Relaxed crystal structures

KNi16Be12HgSe4 (P4/mmm), relaxed in r2SCAN:
{"group": "P4/mmm", "cell": {"a": 5.178, "c": 15.507}, "sites": [["K", "1a", 0, 0, 0], ["Hg", "1c", 0.5, 0.5, 0], ["Se", "4i", 0, 0.5, 0.1524], ["Ni", "8r", 0.2501, 0.2501, 0.2487], ["Be", "2g", 0, 0, 0.3318], ["Be", "2h", 0.5, 0.5, 0.3319], ["Be", "4i", 0, 0.5, 0.333], ["Ni", "8r", 0.25, 0.25, 0.4168], ["Be", "1b", 0, 0, 0.5], ["Be", "1d", 0.5, 0.5, 0.5], ["Be", "2e", 0, 0.5, 0.5]]}

KNi12Be8CdAs4 (Pmmm), relaxed in r2SCAN:
{"group": "Pmmm", "cell": {"a": 3.609, "b": 7.198, "c": 12.801}, "sites": [["K", "1a", 0, 0, 0], ["Cd", "1f", 0.5, 0.5, 0], ["As", "4v", 0.5, 0.2607, 0.1747], ["Ni", "4u", 0, 0.2495, 0.2912], ["Ni", "2s", 0.5, 0, 0.2889], ["Ni", "2t", 0.5, 0.5, 0.2962], ["Be", "4v", 0.5, 0.2481, 0.3981], ["Be", "2q", 0, 0, 0.3941], ["Be", "2r", 0, 0.5, 0.3962], ["Ni", "2n", 0, 0.249, 0.5], ["Ni", "1d", 0.5, 0, 0.5], ["Ni", "1h", 0.5, 0.5, 0.5]]}

RbNi12Be8CdAs4 (Pmmm), relaxed in r2SCAN:
{"group": "Pmmm", "cell": {"a": 3.615, "b": 7.203, "c": 12.914}, "sites": [["Rb", "1a", 0, 0, 0], ["Cd", "1f", 0.5, 0.5, 0], ["As", "4v", 0.5, 0.2637, 0.1781], ["Ni", "4u", 0, 0.2496, 0.2931], ["Ni", "2s", 0.5, 0, 0.2901], ["Ni", "2t", 0.5, 0.5, 0.2989], ["Be", "4v", 0.5, 0.2475, 0.3991], ["Be", "2q", 0, 0, 0.3947], ["Be", "2r", 0, 0.5, 0.3975], ["Ni", "2n", 0, 0.2488, 0.5], ["Ni", "1d", 0.5, 0, 0.5], ["Ni", "1h", 0.5, 0.5, 0.5]]}

CsNi12Be8CdAs4 (Pmmm), relaxed in r2SCAN:
{"group": "Pmmm", "cell": {"a": 3.623, "b": 7.217, "c": 13.062}, "sites": [["Cs", "1a", 0, 0, 0], ["Cd", "1f", 0.5, 0.5, 0], ["As", "4v", 0.5, 0.2665, 0.1826], ["Ni", "4u", 0, 0.2497, 0.2956], ["Ni", "2s", 0.5, 0, 0.2919], ["Ni", "2t", 0.5, 0.5, 0.3023], ["Be", "4v", 0.5, 0.2468, 0.4004], ["Be", "2q", 0, 0, 0.3957], ["Be", "2r", 0, 0.5, 0.399], ["Ni", "2n", 0, 0.2487, 0.5], ["Ni", "1d", 0.5, 0, 0.5], ["Ni", "1h", 0.5, 0.5, 0.5]]}
